Relaxed point defects in Cd5Se6Zn2Te3Hg2 (I-4m2)

Each is one defect in a periodic cell, named by the atoms that it adds and removes. Nearby atoms may have rearranged, and its site needn't be the most stable one. Unless it was free, the lattice is the bulk crystal's, which may come from another functional.

One Cd vacancy (Cd24Hg10Se30Te15Zn10), relaxed in r2SCAN+rVV10:
89
Lattice="-4.3393 -8.6787 0 -8.6787 4.3393 0 19.5271 6.509 -27.6349" pbc="T T T"
Cd 6.509 2.17 -27.584
Cd 10.846 2.171 -27.576
Cd 15.185 2.172 -27.581
Cd 10.851 6.507 -27.581
Cd 15.19 6.508 -27.576
Se 10.848 0 -26.07
Se 15.174 0 -26.077
Se 10.841 4.341 -26.07
Se 15.195 4.338 -26.07
Se 10.862 8.679 -26.077
Cd 8.685 -0.006 -24.52
Cd 13.012 0.006 -24.52
Cd 13.018 4.339 -24.536
Cd 8.66 4.351 -24.538
Cd 8.697 8.667 -24.538
Se 4.336 2.159 -23.024
Se 8.682 2.18 -23.024
Se 13.016 2.176 -23.02
Se 8.679 6.509 -23.015
Se 13.02 6.503 -23.02
Zn 6.509 2.17 -21.796
Zn 10.851 -2.283 -21.738
Zn 10.846 2.283 -21.738
Zn 10.846 6.38 -21.748
Zn 6.511 6.638 -21.748
Se 6.507 -0.03 -20.573
Se 10.848 0 -20.589
Se 6.511 4.37 -20.573
Se 11.009 4.332 -20.407
Se 6.348 8.686 -20.407
Cd 4.278 0.019 -19.157
Cd 8.74 4.32 -19.157
Cd 8.685 -0.149 -19.082
Cd 4.333 4.488 -19.082
Te 8.676 -2.572 -17.571
Te 4.343 6.912 -17.571
Te 4.339 -2.17 -17.33
Te 8.688 2.085 -17.347
Te 4.33 2.254 -17.347
Hg 2.017 -2.164 -15.747
Hg 6.662 -2.175 -15.747
Hg 2 2.188 -15.748
Hg 2.339 6.491 -15.748
Hg 6.509 2.17 -15.619
Te 6.529 -0.05 -13.891
Te -2.201 -0.016 -13.901
Te 2.201 0.016 -13.901
Te 2.17 4.339 -13.93
Te 6.489 4.389 -13.891
Hg 0 0 -12.186
Hg 4.328 -4.312 -12.115
Hg 4.35 -0.027 -12.115
Hg 4.318 4.324 -12.113
Hg 0.022 4.354 -12.113
Te -4.345 -2.156 -10.351
Te -0.007 -2.157 -10.368
Te 0.007 2.157 -10.368
Te 4.345 2.156 -10.351
Te 4.339 -2.17 -10.319
Cd -6.509 -2.17 -8.559
Cd -2.165 -2.165 -8.575
Cd 2.144 -2.172 -8.567
Cd -2.144 2.172 -8.567
Cd 2.165 2.165 -8.575
Se -2.17 -4.339 -7.055
Se -6.511 0.001 -7.042
Se -2.166 0 -7.045
Se 2.166 0 -7.045
Se -2.167 4.338 -7.042
Zn -4.334 -4.338 -5.776
Zn -0.005 -4.341 -5.776
Zn -4.337 0.003 -5.776
Zn 0 0 -5.772
Zn -4.342 4.337 -5.776
Se -8.68 -2.171 -4.543
Se -4.338 -2.168 -4.543
Se -0.001 -2.172 -4.539
Se -4.339 2.17 -4.539
Se 0.001 2.172 -4.539
Cd -2.169 -6.509 -2.994
Cd -6.509 -2.17 -2.998
Cd -2.17 -2.17 -2.994
Cd -6.51 2.167 -2.994
Cd -2.169 2.173 -2.994
Se -10.847 -4.34 -1.488
Se -6.512 -4.336 -1.486
Se -2.17 -4.339 -1.486
Se -6.506 -0.003 -1.486
Se -2.171 0.001 -1.488
